Relaxed structures: amorphous Si63Al37 oxynitride with 48% N

A learned potential made each cell by melting and quenching, and DFT then relaxed it at 0 K.

A cell of the glass, with its volume free (Al15N29O31Si26), relaxed in r2SCAN+rVV10:
101
Lattice="10.4637 0 0 0 10.4637 0 0 0 10.4637" pbc="T T T"
O 10.309 6.451 0.011
N 8.853 2.175 0.233
Al 0.533 2.214 0.372
O 2.5 2.284 0.531
N 4.91 1.118 0.918
N 0.98 8.82 1.104
Si 9.996 9.544 1.131
Si 7.331 8.162 1.188
O 0.585 3.677 1.407
Si 7.94 5.228 1.363
Al 0.256 5.419 1.358
O 1.913 6.244 1.391
O 6.09 9.161 1.428
Si 2.573 9.287 1.401
Al 4.968 4.309 1.6
Si 3.535 1.708 1.698
N 10.219 0.703 1.795
Si 8.698 1.605 1.821
N 7.015 6.621 1.786
O 8.731 8.771 1.799
O 6.783 4.039 1.857
Si 5.859 0.193 1.997
O 7.38 0.767 2.12
N 2.546 0.415 2.334
N 4.452 5.864 2.388
N 9.24 5.102 2.46
O 4.078 3.018 2.611
Si 3.013 6.712 2.588
N 3.216 8.373 2.647
Si 0.96 0.789 3.084
O 8.846 2.61 3.119
Si 5.884 6.408 3.114
Al 10.407 3.646 3.218
O 5.124 0.235 3.445
O 1.02 2.279 3.573
Al 7.476 3.72 3.631
O 5.895 7.846 3.871
Al 2.855 9.626 3.856
O 2.254 6.404 3.992
O 6.277 2.492 4.179
N 6.221 5.079 4.24
N 0.986 10.04 4.246
Al 4.755 3.396 4.391
N 0.6 4.524 4.798
Al 5.77 0.887 4.98
O 3.432 4.258 4.989
Si 2.154 5.19 5.038
O 3.57 9.481 5.376
N 8.385 4.227 5.545
Si 5.903 8.05 5.484
O 4.406 1.937 5.709
O 9.908 6.753 5.712
Si 0.139 9.885 5.684
Si 6.881 5.276 5.823
N 8.978 9.306 5.796
Si 9.895 5.026 5.857
O 4.678 6.997 5.904
N 6.257 9.698 5.87
O 7.448 1.465 6.121
N 7.207 6.984 6.078
Si 8.711 7.697 6.365
O 1.197 8.815 6.548
O 0.055 0.789 6.596
Si 7.695 10.302 6.554
N 2.242 5.87 6.701
Si 7.742 3.037 6.793
Si 2.804 9.44 6.769
N 6.401 4.131 7.036
Si 3.43 2.055 7.05
N 1.894 2.926 7.076
Si 3.786 6.665 7.24
Al 0.718 7.099 7.275
N 2.629 0.537 7.385
N 10.339 5.12 7.563
Si 1.148 1.447 7.655
Si 1.49 4.499 7.709
N 3.673 8.343 7.745
N 9.198 7.607 8.047
N 8.631 2.723 8.164
N 8.034 10.28 8.201
O 4.521 5.691 8.257
N 4.187 2.592 8.488
Al 5.345 4.146 8.605
O 1.491 7.305 8.757
O 5.157 10.319 8.931
Al 9.195 1.091 9.017
Si 8.513 8.881 9.018
Al 9.385 5.939 9.063
Si 4.087 9.171 9.138
N 0.533 1.467 9.183
O 1.85 4.476 9.279
Al 5.268 1.476 9.596
O 6.445 2.84 9.568
Si 8.035 3.282 9.661
Al 3.106 3.431 9.785
O 7.512 8.076 10.017
O 9.489 9.773 10.034
N 8.163 4.931 10.088
O 4.518 4.24 10.413
Al 1.455 7.43 10.431
N 3.24 8.77 10.431

A cell of the glass, with its volume free (Al15N29O31Si26), relaxed in r2SCAN+rVV10:
101
Lattice="10.3863 0 0 0 10.3863 0 0 0 10.3863" pbc="T T T"
O 8.441 6.744 0.07
Si 5.68 0.549 0.162
N 3.271 6.505 0.222
Si 1.53 6.511 0.312
O 3.097 3.729 0.389
O 2.382 0.868 0.472
Al 1.33 3.47 0.493
O 4.836 1.872 0.58
O 0.825 5.12 0.651
Al 5.101 6.586 0.833
O 0.444 7.474 1.32
O 7.084 3.629 1.377
Si 9.12 7.343 1.396
N 8.47 8.932 1.519
Si 9.503 10.352 1.5
O 2.874 8.69 1.586
O 5.26 5.149 1.766
O 5.779 7.86 1.842
N 5.682 10.288 1.798
Al 3.627 4.417 1.914
Si 1.807 1.002 1.98
O 8.62 1.061 2.249
N 1.236 2.638 2.191
Si 6.917 9.15 2.221
Al 4.356 8.922 2.34
N 0.624 10.189 2.273
Al 1.401 8.551 2.471
Si 6.103 3.879 2.662
O 2.804 5.686 2.724
Al 5.194 1.486 2.759
O 4.534 3.149 2.787
O 9.261 3.991 2.988
N 8.804 6.701 3.004
O 3.135 0.812 3.088
O 6.703 2.378 3.383
Si 0.324 3.22 3.528
Al 8.351 1.818 3.774
Si 9.522 5.37 3.811
N 7.136 9.113 3.86
N 1.306 7.598 4.044
O 6.2 4.684 4.08
Si 2.074 6.059 4.089
O 3.932 8.915 4.053
Si 8.065 7.754 4.224
N 0.78 4.877 4.264
O 5.236 0.671 4.41
Si 3.711 0.052 4.489
N 9.977 2.195 4.618
O 7.012 6.824 5.012
O 9.22 8.195 5.223
Al 6.47 10.048 5.338
O 7.964 0.847 5.422
O 3.057 5.764 5.35
Si 0.452 8.211 5.415
O 9.171 5.48 5.46
Si 5.868 4.221 5.597
N 0.637 9.87 5.749
N 3.285 0.551 6.027
Al 9.925 1.003 5.973
N 4.505 3.278 6.091
N 7.301 3.682 6.369
Al 0.66 5.256 6.373
Si 6.294 7.032 6.426
N 5.294 5.603 6.526
Si 3.576 4.771 6.599
N 0.832 7.148 6.708
N 5.926 8.681 6.651
Si 1.814 0.072 6.776
Si 4.343 1.712 6.842
Al 7.401 1.913 6.844
Si 8.32 4.969 6.773
O 1.095 1.581 6.981
N 1.991 4.16 6.986
N 5.88 0.892 7.083
O 9.656 4.303 7.526
N 7.524 6.252 7.606
N 8.911 1.531 7.896
Si 1.855 2.761 7.913
O 3.273 7.347 7.894
Si 1.704 7.872 7.994
Si 5.959 9.739 8.033
N 1.96 9.58 8.207
N 3.386 1.977 8.339
Al 5.964 5.154 8.343
O 3.939 4.933 8.404
Si 9.636 2.98 8.66
N 7.532 9.327 8.761
Si 3.938 6.493 9.068
Al 7.489 7.429 9.133
Si 8.377 0.374 9.245
N 0.81 2.855 9.232
N 6.011 3.604 9.226
O 1.05 7.171 9.304
Al 3.043 0.184 9.386
N 5.644 6.715 9.428
N 4.856 9.994 9.366
Al 4.316 3.056 9.675
O 8.667 3.489 9.819
N 7.174 1.256 10.101
O 9.661 0.232 10.251
Si 7.174 3.005 10.279

A cell of the glass, with its volume free (Al15N27O30Si24), relaxed in r2SCAN+rVV10:
96
Lattice="10.2824 0 0 0 10.2824 0 0 0 10.2824" pbc="T T T"
Si 6.675 6.188 0.035
N 10.058 8.44 0.012
O 8.941 2.56 0.105
Si 9.422 10.054 0.121
N 0.578 0.782 0.174
N 3.736 1.062 0.316
Al 1.523 7.81 0.29
Al 2.279 10.266 0.3
O 6.32 1.533 0.408
N 1.808 6.057 0.479
Al 8.09 3.907 0.684
Si 3.571 2.704 0.861
O 9.511 4.961 1.145
O 8.268 10.048 1.284
O 2.384 8.845 1.535
O 7.186 5.961 1.603
O 2.202 2.983 1.72
Si 6.088 2.009 1.938
N 4.795 3.089 2.08
O 7.394 3.094 2.252
O 6.387 8.311 2.305
Al 8.707 5.969 2.486
Si 7.261 9.652 2.496
N 6.064 0.641 2.924
O 4.729 5.764 2.859
O 0.87 4.868 3.059
Si 1.802 3.555 3.189
N 9.795 7.24 3.165
Al 5.238 7.398 3.226
Si 2.385 8.607 3.211
Si 4.614 4.243 3.412
O 2.161 7.048 3.59
N 1.012 9.553 3.579
Si 0.784 6.275 3.836
O 0.883 2.442 3.875
Si 7.516 3.419 3.913
N 3.993 8.734 3.88
Si 9.759 8.79 3.915
N 8.27 9.587 3.858
Al 4.603 0.2 4.049
N 8.383 4.892 4.086
N 3.157 3.896 4.187
Al 1.279 0.844 4.358
O 3.077 1.08 4.525
O 7.848 2.06 4.629
N 5.988 3.967 4.618
O 5.945 7.126 4.91
Al 7.408 0.407 5.029
Al 6.697 5.632 5.434
Al 3.094 2.657 5.54
Si 9.379 4.921 5.536
N 0.393 5.951 5.47
O 9.945 8.685 5.559
N 5.631 10.122 5.609
Al 4.946 8.367 5.78
O 0.343 0.974 5.878
O 9.764 3.476 6.056
N 4.605 2.258 6.419
Si 5.846 3.31 6.44
Al 0.402 7.389 6.538
O 8.166 5.451 6.582
O 8.127 0.28 6.685
O 2.036 7.933 6.745
Si 0.419 2.377 6.761
Si 4.87 0.672 6.925
Al 9.771 9.865 6.936
N 2.006 2.881 7.039
N 5.723 4.989 7.008
O 3.466 10.158 7.175
N 7.204 2.765 7.376
N 4.782 7.673 7.515
O 9.425 8.008 7.7
Si 2.288 9.161 7.748
Si 4.546 5.976 7.783
O 0.919 9.937 7.937
Si 7.512 1.124 8.007
Al 7.395 4.482 7.978
O 9.905 1.958 8.102
N 3.018 5.4 8.091
N 5.85 0.662 8.304
Si 2.44 3.8 8.455
O 8.448 0.219 9.086
O 9.89 5.988 9.119
Si 9.182 7.467 9.22
Si 4.504 8.135 9.205
N 2.793 8.695 9.347
N 0.951 3.708 9.47
O 7.591 7.357 9.584
Si 0.06 2.248 9.686
N 7.106 4.694 9.695
N 3.623 3.652 9.771
N 4.958 6.529 9.829
Si 5.244 0.571 9.907
Al 3.393 5.472 10.037
O 5.312 9.221 10.1
Si 0.471 5.146 10.272

A cell of the glass, with its volume free (Al15N29O31Si26), relaxed in r2SCAN+rVV10:
101
Lattice="10.5699 0 0 0 10.5699 0 0 0 10.5699" pbc="T T T"
O 4.672 4.911 0.012
Si 3.154 5.592 0.047
N 3.266 7.315 0.113
N 0.287 6.967 0.193
N 1.094 9.326 0.327
Si 6.06 5.081 0.836
Si 1.841 7.853 0.786
N 5.908 1.075 0.931
O 2.759 0.677 1.046
Al 4.192 1.704 0.95
O 9.691 4.736 0.984
Si 1.156 0.329 1.095
O 6.893 3.662 1.132
Si 6 10.007 1.225
N 7.58 9.269 1.267
Si 8.634 3.503 1.563
O 2.482 5.185 1.592
Al 10.136 6.222 1.886
O 8.747 1.863 2.039
O 5.713 5.818 2.24
N 4.294 2.886 2.352
N 1.779 7.896 2.436
O 4.959 9.704 2.449
N 0.636 0.085 2.706
Al 2.76 3.751 2.828
N 9.611 7.887 2.805
Si 8.129 8.801 2.766
Si 0.552 8.958 3.035
N 8.604 4.176 3.178
Al 2.156 6.298 3.224
N 1.18 2.964 3.309
Si 8.5 1.205 3.501
Si 5.438 2.529 3.558
N 0.386 5.764 3.587
O 8.316 10.174 3.621
Si 5.207 5.425 3.736
O 7.175 7.868 3.695
Si 0.741 1.436 3.918
Si 4.465 10.124 3.925
Al 10.291 3.958 4
N 3.469 5.147 3.999
O 2.97 9.605 4.102
N 7.05 1.916 4.154
O 4.687 1.194 4.337
N 5.96 4.028 4.336
N 9.74 1.688 4.532
Si 7.678 3.666 4.522
Si 10.221 7.11 4.471
N 0.5 8.614 4.702
N 5.202 6.696 4.903
O 2.537 7.221 5.024
Si 6.252 8.047 5.013
N 5.528 9.573 5.1
O 1.619 1.059 5.235
Si 2.105 8.791 5.244
Si 3.678 6.146 5.463
Al 6.184 0.681 5.553
N 8.871 3.781 5.829
O 9.534 6.54 5.766
Al 9.183 1.917 6.337
O 7.071 7.919 6.403
O 10.278 0.097 6.73
Si 1.325 0.355 6.688
N 7.641 0.828 6.708
N 2.317 9.527 6.702
O 0.973 4.683 6.915
Al 9.764 5.141 6.865
O 3.391 5.74 6.951
N 4.966 0.931 7.334
Al 3.948 9.856 7.504
O 3.49 3.418 7.623
Si 6.188 7.451 7.694
Si 2.388 4.682 7.764
O 1.81 1.28 7.892
O 6.466 5.819 7.913
N 4.779 8.26 7.934
Si 6.577 1.145 8.019
Al 9 10.542 7.982
O 9.406 1.747 8.244
Si 4.503 2.401 8.353
N 9.26 5.659 8.585
N 6.163 2.593 8.842
Si 7.714 6.048 8.993
O 7.275 7.721 8.958
O 7.332 0.177 9.139
N 9.314 9.221 9.22
O 3.287 10.015 9.207
O 0.262 3.596 9.314
N 2.127 5.214 9.353
Al 2.287 0.922 9.528
Si 10.075 2.283 9.644
Al 0.144 5.255 9.734
Al 4.168 8.53 9.658
O 3.689 2.078 9.782
Al 7.538 9.14 9.978
Si 10.431 8.516 10.11
N 0.582 1.256 10.418
Al 6.916 2.197 10.487
O 8.665 2.682 10.475
O 7.192 5.84 10.546
O 5.603 9.121 10.468

A cell of the glass, with its volume free (Al15N29O31Si26), relaxed in r2SCAN+rVV10:
101
Lattice="10.6147 0 0 0 10.6147 0 0 0 10.6147" pbc="T T T"
O 5.901 3.744 0.048
Si 5.648 2.15 0.081
Si 10.038 5.999 0.12
N 9.895 7.706 0.387
Al 0.483 9.202 0.372
Si 8.521 8.659 0.558
Si 2.972 7.213 0.667
N 9.155 10.24 1.018
N 7.216 8.004 1.342
Al 2.079 2.654 1.594
N 10.253 5.064 1.592
O 2.038 6.309 1.68
N 4.271 7.5 1.711
O 5.324 10.011 1.653
O 7.903 3.481 1.789
N 2.993 0.971 1.899
N 5.481 2.005 1.865
Si 5.65 8.431 1.872
O 0.574 1.463 2.062
Al 9.524 0.848 2.294
Si 4.59 0.642 2.388
Si 1.087 5.296 2.465
O 0.871 9.542 2.521
Si 6.856 2.572 2.628
Si 8.943 4.547 2.564
Si 1.714 0.398 2.802
N 1.781 3.857 2.845
Al 7.662 7.395 3.037
O 7.924 1.341 3.126
O 8.048 5.748 3.148
Al 4.387 6.883 3.492
N 5.973 7.955 3.575
O 9.38 8.027 3.575
O 4.778 5.221 3.724
O 0.65 6.076 3.837
O 9.331 3.664 3.893
Si 10.486 9.295 3.864
O 4.723 0.136 4.034
O 6.53 3.265 4.124
N 9.886 0.256 4.183
N 3.797 2.712 4.371
N 1.963 0.445 4.48
Al 2.154 3.545 4.558
Si 4.941 3.883 4.586
Si 8.243 0.589 4.674
Si 10.37 7.026 4.691
O 3.453 7.732 4.748
Al 5.692 9.337 4.693
O 7.301 9.961 4.769
Al 3.627 1.139 5.162
Al 8.16 3.402 5.154
N 0.479 8.475 5.195
Si 0.691 1.003 5.467
O 2.432 4.946 5.579
N 1.031 2.623 5.783
O 9.537 6.335 5.807
N 8.2 1.705 5.883
N 4.993 4.197 6.283
O 5.025 8.928 6.341
Si 3.586 7.852 6.36
N 7.797 4.537 6.503
Si 3.508 4.956 6.763
Si 0.838 9.017 6.788
N 0.41 0.055 6.851
O 4.014 1.21 6.884
Si 9.131 5.389 7.07
O 7.583 8.517 7.071
N 4.073 6.473 7.156
Si 6.347 4.196 7.283
N 2.305 8.406 7.327
Si 1.009 3.351 7.356
O 10.378 4.391 7.376
Si 7.669 1.386 7.503
Si 6.189 9.101 7.63
N 6.384 0.17 7.785
N 6.474 2.607 7.896
Si 5.183 1.393 8.016
O 10.542 8.281 7.981
N 2.566 4.131 8.073
Al 8.783 8.084 8.246
O 8.764 6.366 8.265
Si 0.059 0.767 8.442
N 8.991 1.097 8.527
N 1.062 2.125 8.541
O 6.14 5.311 8.577
Al 4.819 6.632 8.778
O 5.536 8.223 8.823
Al 1.52 7.61 8.956
Al 2.763 2.442 9.152
N 4.407 1.708 9.535
O 8.145 9.129 9.592
Si 2.237 4.985 9.661
N 0.789 5.857 9.657
O 0.397 10.396 9.67
Al 8.317 0.305 10.029
Al 7.047 4.778 10.013
N 3.474 6.138 9.951
O 6.968 1.26 10.477
O 8.539 5.339 10.468
N 2.057 8.416 10.533
O 2.348 3.509 10.614

A cell of the glass, with its volume free (Al15N29O31Si26), relaxed in r2SCAN+rVV10:
101
Lattice="10.4475 0 0 0 10.4475 0 0 0 10.4475" pbc="T T T"
Si 4.641 3.476 0.043
O 7.988 5.641 0.085
Al 6.322 6.061 0.247
N 3.272 6.933 0.227
N 0.417 6.044 0.322
Si 2.682 10.063 0.376
O 6.073 2.695 0.516
N 1.049 9.256 0.46
O 2.431 1.179 0.579
Al 7.42 9.117 0.626
O 6.16 7.8 0.835
N 0.781 3.343 1.145
N 8.685 2.749 1.242
N 3.481 3.568 1.246
Al 4.406 7.863 1.257
O 3.817 9.52 1.317
Si 2.166 2.438 1.463
Si 7.117 2.573 1.802
O 5.736 5.428 1.791
N 8.705 9.191 1.901
Si 0.615 5.934 2.039
Al 0.086 9.19 2.19
Si 9.893 3.412 2.281
O 6.793 1.141 2.435
N 9.707 5.105 2.599
O 0.699 0.263 2.816
O 2.087 5.44 2.81
Si 3.063 3.993 2.887
O 6.899 3.583 3.034
N 0.416 7.368 3.028
O 4.177 7.572 2.988
N 2.296 2.472 3.164
Si 5.852 4.811 3.276
Si 7.965 8.87 3.358
O 6.392 9.345 3.407
O 8.051 7.272 3.625
O 4.471 0.351 3.728
Si 6.058 0.575 3.746
Si 9.409 6.389 3.724
Si 0.977 1.529 3.802
N 10.115 2.667 3.787
Al 2.631 7.077 3.786
N 4.293 4.398 3.868
Al 4.483 9.046 3.977
O 2.476 8.89 4.141
O 8.728 9.704 4.524
N 6.216 5.39 4.866
Al 9.863 3.828 5.237
N 9.258 5.622 5.208
N 1.358 0.79 5.325
N 6.526 1.015 5.298
Si 4.49 5.176 5.402
N 3.469 6.58 5.392
Si 1.749 9.586 5.423
Si 7.666 5.167 5.728
N 5.16 8.917 5.792
O 8.166 3.556 5.899
O 0.269 8.865 5.909
Si 9.259 9.799 6.041
Si 5.527 0.059 6.334
N 0.72 3.366 6.383
Al 7.629 1.951 6.519
Si 3.985 7.846 6.484
N 9.406 0.997 6.615
Si 0.616 1.691 6.615
N 4.1 4.159 6.747
N 2.723 9.066 6.662
O 4.244 0.879 6.936
O 7.2 5.9 7.112
N 8.562 8.677 7.142
Al 2.254 3.792 7.307
O 6.437 2.86 7.646
Al 10.398 7.909 7.646
O 6.583 0.291 7.669
O 1.996 1.835 7.81
Si 7.934 7.156 7.813
O 4.305 7.125 7.882
Si 5.111 3.704 8.025
Si 2.166 9.069 8.21
Si 3.431 1.14 8.305
O 0.59 9.839 8.289
N 9.407 6.569 8.415
N 1.553 7.548 8.493
Al 7.496 9.518 8.574
N 2.365 4.611 8.887
O 6.937 7.84 8.889
N 4.452 2.325 9.118
Al 3.564 6.037 9.075
Al 6.384 1.502 9.239
O 8.076 1.981 9.173
N 3.125 10.113 9.154
O 9.83 3.993 9.493
N 5.181 4.823 9.491
O 8.918 9.445 9.741
Si 9.387 5.655 9.799
Si 10.39 10.121 9.795
O 10.362 1.278 10.002
Si 9.247 2.486 10.104
Al 1.137 4.364 10.104
O 6.62 10.338 10.066
Al 1.588 7.415 10.273
